Relaxed structures from a DFT study of a Ga dangling bond (backed by three N) near the interface of SiO2 on the polar faces of Al0.25Ga0.75N

They can include metastable forms and reference structures, such as a clean host or a free molecule. Learned potentials proposed many of the starting structures, and made any amorphous part.

A periodic cell (Al40Ga118H11N150O146Si66, charge +1), relaxed in HSE06:
531
Lattice="11.0371 11.4701 0 -11.9201 11.4701 0 0.8757 -0.6175 24.9292" pbc="T T T"
N -2.98 7.178 0.494
N -9.173 8.836 0.46
N 2.306 8.835 0.463
N -3.422 18.646 0.495
N -6.853 11.065 0.604
N 4.628 11.062 0.604
N -2.071 4.157 0.704
N 3.297 5.714 0.744
N 0.166 6.443 0.73
N -6.053 7.932 0.703
N 5.425 7.93 0.707
N -2.512 15.626 0.701
N 2.857 17.185 0.735
N -0.275 17.914 0.723
N -5.679 16.361 0.764
N 5.801 16.362 0.758
N -1.102 1.132 0.949
N 1.039 3.393 0.874
N -0.717 9.563 0.856
N -3.692 10.32 0.859
N 7.789 10.319 0.863
N -10.031 11.885 0.886
N 1.447 11.883 0.881
N -1.544 12.603 0.943
N -4.693 13.375 0.885
N 6.788 13.373 0.885
N 0.598 14.862 0.863
N -1.158 21.034 0.858
N -7.783 14.164 0.974
N 3.697 14.163 0.966
Ga -1.181 7.713 1.241
Ga -7.381 9.3 1.224
Ga 4.097 9.3 1.227
Ga -1.621 19.182 1.239
Ga -3.447 5.408 1.256
Ga 1.925 7.033 1.283
Ga -4.255 8.51 1.313
Ga 7.225 8.509 1.314
Al -10.419 10.064 1.289
Al 1.059 10.064 1.288
Ga -8.169 12.317 1.33
Ga 3.31 12.317 1.324
Ga -0.76 16.167 1.349
Ga -3.887 16.877 1.256
Ga 1.485 18.503 1.277
Ga -2.462 2.392 1.419
Ga 2.792 3.972 1.447
Ga -0.321 4.697 1.357
Al 5.022 6.172 1.391
Al -1.987 10.855 1.443
Al 9.492 10.853 1.447
Ga -5.123 11.553 1.359
Ga 6.356 11.553 1.36
Ga -2.903 13.863 1.416
Ga 2.351 15.442 1.436
Al 4.582 17.642 1.385
Al 0.597 1.653 1.472
Al 0.156 13.123 1.465
Ga -6.008 14.64 1.515
Ga 5.471 14.64 1.51
N -3.438 5.453 3.249
N -1.2 7.723 3.223
N -7.366 9.23 3.229
N 4.112 9.23 3.231
N 1.108 9.984 3.209
N -3.879 16.923 3.249
N -1.64 19.193 3.22
N 0.668 21.455 3.21
N 0.633 1.647 3.339
N -0.303 4.692 3.306
N 5.01 6.221 3.294
N 1.978 7.015 3.275
N -4.313 8.486 3.264
N 7.166 8.485 3.265
N -2.028 10.796 3.317
N 9.451 10.796 3.321
N -5.14 11.56 3.312
N 6.339 11.56 3.312
N -8.187 12.329 3.306
N 3.292 12.327 3.297
N 0.192 13.116 3.329
N -0.744 16.163 3.295
N 4.57 17.691 3.286
N 1.537 18.486 3.265
N 2.813 4 3.385
N -2.94 13.878 3.36
N 8.538 13.878 3.364
N -6.007 14.677 3.43
N 5.474 14.678 3.423
N 2.372 15.47 3.37
Ga -2.085 4.213 3.93
Al 3.267 5.753 3.921
Ga 0.168 6.486 3.88
Ga -2.961 7.225 3.897
Al -6.049 7.99 3.867
Al 5.43 7.994 3.867
Al 2.39 8.764 3.887
Ga -0.69 9.503 3.863
Ga -3.812 10.275 3.916
Ga 7.666 10.275 3.917
Ga -6.897 11.02 3.922
Ga 4.58 11.023 3.922
Ga -9.964 11.797 3.881
Ga 1.515 11.8 3.877
Ga -1.588 12.595 3.928
Ga 9.887 12.595 3.932
Ga 3.686 14.128 3.95
Ga 0.595 14.909 3.948
Ga -2.522 15.683 3.926
Al -5.592 16.449 3.923
Al 5.884 16.449 3.923
Al 2.826 17.222 3.912
Ga -0.27 17.955 3.876
Ga -3.4 18.695 3.896
Al 1.95 20.231 3.886
Ga -1.131 20.972 3.864
Ga 1.035 3.438 3.959
Ga -4.702 13.343 3.971
Ga 6.773 13.345 3.973
Ga -7.793 14.128 3.96
N 3.239 5.758 5.835
N -6.055 8.029 5.78
N 5.424 8.033 5.782
N 2.411 8.744 5.818
N -0.696 9.515 5.815
N -9.975 11.812 5.832
N 1.504 11.813 5.825
N -5.585 16.448 5.822
N 5.891 16.447 5.82
N 2.799 17.23 5.815
N 1.97 20.213 5.816
N -1.136 20.986 5.815
N 1.003 3.447 5.901
N -2.033 4.218 5.881
N 0.19 6.456 5.86
N -2.948 7.25 5.853
N -3.847 10.311 5.877
N 7.632 10.312 5.877
N -6.872 11.011 5.891
N 4.606 11.012 5.889
N -1.592 12.584 5.865
N 9.885 12.584 5.871
N -4.72 13.311 5.909
N 6.757 13.312 5.909
N -7.801 14.125 5.912
N 3.68 14.123 5.89
N 0.561 14.917 5.879
N -2.471 15.688 5.875
N -0.248 17.926 5.853
N -3.388 18.722 5.851
Al -0.295 4.704 6.449
Al 1.928 6.995 6.416
Al -7.328 9.254 6.448
Al 4.151 9.261 6.448
Ga -2.039 10.784 6.444
Ga 9.439 10.781 6.446
Ga -2.926 13.87 6.45
Al -0.727 16.17 6.449
Al 1.494 18.455 6.419
Ga 0.621 1.616 6.467
Ga 2.786 3.962 6.462
Ga -3.396 5.469 6.516
Ga 5.029 6.257 6.487
Ga -1.172 7.751 6.46
Ga -4.298 8.511 6.494
Ga 7.186 8.513 6.493
Ga 1.061 10.04 6.453
Al -5.145 11.558 6.481
Al 6.331 11.56 6.482
Ga -8.214 12.305 6.475
Ga 3.264 12.315 6.476
Ga 0.184 13.096 6.467
Ga 8.545 13.869 6.456
Ga -6.007 14.662 6.479
Ga 5.461 14.661 6.485
Ga 2.346 15.432 6.452
Ga -3.827 16.94 6.512
Ga 4.576 17.721 6.497
Ga -1.607 19.217 6.457
Ga 0.622 21.501 6.454
N -0.296 4.674 8.343
N 1.93 6.976 8.328
N -0.727 16.141 8.333
N 1.497 18.435 8.324
N 0.655 1.574 8.424
N 2.814 3.926 8.439
N -1.195 7.775 8.411
N -7.291 9.233 8.364
N 4.187 9.235 8.366
N -10.402 10.099 8.423
N 1.073 10.1 8.422
N -2.031 10.769 8.383
N 9.449 10.767 8.385
N -5.15 11.58 8.381
N 6.328 11.58 8.38
N -8.238 12.354 8.438
N 3.239 12.358 8.432
N 0.217 13.051 8.412
N -2.931 13.858 8.37
N 8.545 13.856 8.378
N -6.041 14.702 8.441
N 5.433 14.702 8.441
N 2.376 15.393 8.387
N -1.633 19.246 8.406
N -3.437 5.449 8.472
N -6.409 6.249 8.492
N 5.076 6.256 8.493
N -4.337 8.485 8.461
N 7.145 8.486 8.461
N -3.875 16.919 8.466
Ga 0.117 6.471 8.94
Ga 2.39 8.781 8.913
Al -7.772 14.129 8.902
Al 3.682 14.15 8.932
Ga -0.314 17.935 8.931
Ga 1.95 20.232 8.909
Ga 0.995 3.382 8.99
Ga -2.07 4.167 9.014
Ga 3.291 5.736 8.968
Ga -3.808 10.283 8.996
Ga 7.667 10.286 8.995
Ga -6.904 11.035 9.019
Ga 4.569 11.049 9.019
Al 1.523 11.847 9.043
Ga -1.599 12.574 8.963
Ga 9.866 12.566 8.971
Ga -4.693 13.379 9.01
Ga 6.77 13.382 9.016
Ga 0.6 14.863 9.029
Ga -2.491 15.638 9.006
Ga 2.844 17.156 9.022
Ga -2.961 7.246 9.103
Al -6.047 8.007 9.145
Al 5.438 8.022 9.144
Ga -0.693 9.544 9.076
Al -9.952 11.835 9.051
Al -5.583 16.427 9.124
Al 5.883 16.425 9.131
Ga -3.393 18.715 9.098
Ga -1.131 21.009 9.076
N -7.806 14.184 10.772
N 3.653 14.199 10.768
N 1.93 20.158 10.844
N -2.032 4.103 10.925
N 0.163 6.483 10.867
N 2.37 8.692 10.85
N -3.772 10.293 10.915
N 7.705 10.295 10.914
N -1.612 12.588 10.865
N 9.873 12.588 10.876
N -2.477 15.577 10.915
N -0.276 17.961 10.856
N 1.001 3.308 11.016
N 3.213 5.741 11.024
N -2.938 7.249 11.045
N -6.934 11.021 11.01
N 4.54 11.026 11.007
N -9.911 11.862 11.008
N 1.56 11.862 10.994
N -4.655 13.386 10.962
N 6.821 13.387 10.966
N 0.557 14.78 10.975
N 2.772 17.194 11.005
N -3.374 18.716 11.04
N -6.127 8.079 11.138
N 5.351 8.08 11.141
N -0.641 9.581 11.079
N -5.598 16.403 11.088
N 5.882 16.403 11.095
N -1.077 21.056 11.077
Ga 2.759 3.922 11.206
Al 1.869 6.975 11.18
Al 1.446 18.423 11.16
Ga -0.298 4.692 11.539
Ga -2.036 10.838 11.539
Ga 9.44 10.828 11.541
Ga -5.109 11.579 11.506
Ga 6.359 11.586 11.511
Ga -8.101 12.448 11.52
Ga 3.369 12.476 11.493
Al 0.114 13.011 11.548
Al -2.881 13.842 11.538
Al 8.585 13.836 11.546
Ga -0.712 16.145 11.512
Al 0.553 1.509 11.567
Al -7.526 9.328 11.643
Ga -10.285 10.041 11.582
Ga 1.186 10.062 11.576
Ga -6.056 14.557 11.576
Ga 5.383 14.552 11.569
Ga 2.314 15.364 11.638
Ga -3.738 16.88 11.648
Ga -3.316 5.411 11.655
Ga -1.15 7.751 11.74
Ga -4.259 8.548 11.683
Ga 7.236 8.549 11.677
Al 3.95 9.346 11.652
Ga -1.572 19.209 11.734
Ga 5.018 6.233 11.798
Ga 4.535 17.686 11.795
O -6.881 13.461 12.999
O 4.626 13.452 13.02
O -8.818 9.743 13.097
O 2.679 9.747 13.1
O 0.24 0.947 13.184
O -0.21 12.4 13.156
O -2.595 13.609 13.228
O 8.881 13.602 13.234
H 2.364 15.258 13.162
O -0.557 16.622 13.246
O -0.067 5.116 13.277
H -0.923 7.835 13.258
O -4.987 11.44 13.28
O 6.497 11.401 13.279
H -1.374 19.325 13.253
O -2.751 5.265 13.357
O -3.981 8.946 13.45
O 7.522 8.918 13.446
O -3.246 16.697 13.368
O 4.952 5.999 13.607
O 4.535 17.518 13.621
O -2.408 11.049 13.722
O 9.081 11.038 13.714
Si -1.621 12.552 13.941
Si -3.999 10.438 14.033
Si 7.494 10.41 14.031
Si 9.852 12.546 13.951
Si -1.383 5.229 14.195
Si -1.856 16.699 14.179
O 3.268 7.69 14.585
Si -6.765 13.743 14.618
Si 4.751 13.737 14.633
O 2.812 19.158 14.604
Si -8.497 9.266 14.673
Si 3.001 9.272 14.673
O -5.585 14.87 14.763
O 5.93 14.873 14.766
Si 4.096 6.335 14.932
O -7.108 10.032 14.899
O 4.392 10.026 14.912
O -8.267 14.216 15.013
Si 3.684 17.824 14.954
O 2.92 5.216 15.124
O 3.278 14.181 15.129
O -1.336 3.986 15.217
O -1.377 6.535 15.182
O -1.761 15.471 15.215
O 2.547 16.691 15.226
O -1.865 18.017 15.154
O -0.868 1.444 15.487
O -4.591 10.518 15.549
O 6.915 10.479 15.55
O -6.409 12.485 15.544
O 5.149 12.475 15.544
O -1.287 12.927 15.471
O 1.123 3.221 15.693
O 0.707 14.702 15.682
Si 2.645 3.757 15.778
O -9.613 9.53 15.81
O 1.884 9.523 15.81
Si -6.146 10.92 15.845
Si 5.367 10.911 15.85
Si 2.24 15.213 15.813
O -3.733 5.579 15.87
O -4.204 17.048 15.872
Si -0.442 2.935 16.017
Si -0.857 14.418 16.002
Si -4.823 15.531 16.051
Si 6.666 15.541 16.058
O 4.976 6.521 16.314
O -6.457 6.581 16.326
Si -2.54 6.651 16.282
Si -3.006 18.124 16.273
O -2.844 8.248 16.508
O 8.614 8.25 16.519
O -0.558 9.63 16.635
O -1.015 21.095 16.644
O -3.799 14.469 16.703
O 7.676 14.478 16.736
O -6.008 15.716 17.141
O 5.468 15.745 17.129
Si 0.965 9.375 17.157
Si 0.511 20.84 17.16
O 3.01 3.827 17.322
Si -2.006 9.373 17.339
Si 9.457 9.372 17.349
O -6.624 10.564 17.335
O 4.885 10.562 17.342
O 2.531 15.251 17.378
O -0.884 3.04 17.579
O -2.865 10.724 17.608
O 8.606 10.728 17.627
O -1.32 14.51 17.562
Si 5.562 5.739 17.653
O -2.036 6.156 17.737
Si 5.126 17.235 17.655
O -2.485 17.623 17.721
O 1.076 7.92 17.907
O 0.627 19.386 17.91
Si -2.878 14.419 18.05
Si -2.442 2.955 18.079
O -10.06 10.517 18.226
O 1.429 10.522 18.223
O -4.579 6.274 18.478
O 6.894 6.268 18.464
Si 3.118 4.595 18.721
O 4.377 5.617 18.732
Si 2.676 16.064 18.742
O 3.929 17.097 18.719
O -1.605 8.897 18.836
O -3.082 13.04 18.839
O -2.062 20.362 18.845
O 1.809 5.516 18.945
Si -3.074 5.768 18.919
Si -6.559 10.982 18.896
Si 4.923 10.991 18.9
Si -3.458 11.484 18.935
O 8.401 13.045 18.867
Si -3.519 17.229 18.904
Si 8.02 11.489 18.956
O -3.376 15.615 19.037
O 1.368 16.987 18.97
O -2.928 4.155 19.066
O -5.027 11.346 19.145
O -7.431 12.335 19.116
O 4.051 12.346 19.11
O 6.452 11.357 19.172
Si 1.371 7.042 19.266
Si 0.925 18.512 19.272
O 3.364 3.391 19.752
O -7.042 9.7 19.781
O 4.43 9.709 19.781
Si -10.243 11.067 19.754
Si 1.24 11.075 19.75
O 2.942 14.88 19.795
O 2.1 1.141 19.966
O 2.604 7.771 20.009
O 1.67 12.616 19.969
O 2.152 19.249 20.016
Si -8.341 13.297 20.068
Si 3.147 13.306 20.072
Si -1.529 9.831 20.168
Si 9.942 9.822 20.179
O -2.821 10.776 20.246
O 11.184 10.84 20.176
O -0.295 10.86 20.161
O -2.588 6.488 20.274
O 0.086 6.871 20.258
O 8.658 10.778 20.264
O -3.035 17.941 20.264
O -0.365 18.343 20.259
Si -8.22 9.074 20.711
Si 3.256 9.073 20.708
O -9.346 10.228 20.797
O 2.12 10.217 20.794
Si -1.305 7.116 21.043
Si -1.759 18.575 21.04
O -1.441 8.709 21.307
O -1.902 20.167 21.313
O -7.58 13.366 21.488
O 3.909 13.354 21.491
O -6.136 11.224 22.104
O 5.353 11.217 22.106
O -7.843 8.641 22.236
O 3.634 8.637 22.232
O -1.847 17.92 22.55
O -1.393 6.46 22.553
Si -6.678 12.642 22.595
Si 4.809 12.633 22.598
O 5.36 4.205 23.249
O -5.336 8.644 23.189
O 6.141 8.637 23.19
O 4.921 15.674 23.242
O 0.001 4.293 23.307
O 1.562 7.312 23.274
O -0.441 15.765 23.305
O 1.117 18.789 23.273
O -1.263 1.923 23.403
O -2.692 4.106 23.409
O 2.764 4.7 23.371
O -4.078 6.261 23.411
O 7.395 6.256 23.416
O -5.484 13.42 23.372
O -1.702 13.395 23.397
O 6 13.416 23.375
O -3.136 15.575 23.41
O 2.324 16.178 23.361
O 1.553 0.875 23.533
Ga -5.454 10.384 23.535
Ga 6.028 10.378 23.54
O 1.115 12.341 23.526
O 4.675 6.616 23.572
O -2.743 8.333 23.58
O 8.734 8.328 23.587
Si 2.714 8.373 23.56
O -1.137 10.348 23.647
O 10.344 10.345 23.65
O -3.71 10.909 23.595
O 7.772 10.904 23.597
O 4.24 18.087 23.564
Si 2.27 19.848 23.561
Ga 1.204 5.572 23.702
Si -2.521 6.747 23.681
O -9.44 9.869 23.69
O 2.039 9.863 23.689
O -7.791 12.148 23.744
O 3.693 12.137 23.744
Ga -4.898 15.189 23.737
Ga 6.582 15.189 23.734
Ga 0.763 17.045 23.696
Si -2.967 18.211 23.683
Si -1.262 3.466 23.816
Si -1.703 14.937 23.813
Ga -0.193 0.59 23.895
Si 4.211 5.079 23.871
Si -5.324 7.24 23.856
Si 6.15 7.236 23.861
Ga -0.632 12.062 23.89
Si 3.773 16.552 23.862
Si -2.609 9.855 24.019
Si 8.872 9.851 24.023
Si -9.189 11.42 24.056
Si 2.291 11.415 24.052
H 1.944 2.757 24.78
H 0.103 9.043 24.766
H -3.855 12.728 24.791
H 7.628 12.726 24.79
H 1.502 14.225 24.769
H -0.338 20.516 24.768
H -6.821 13.581 24.89
H 4.663 13.58 24.882
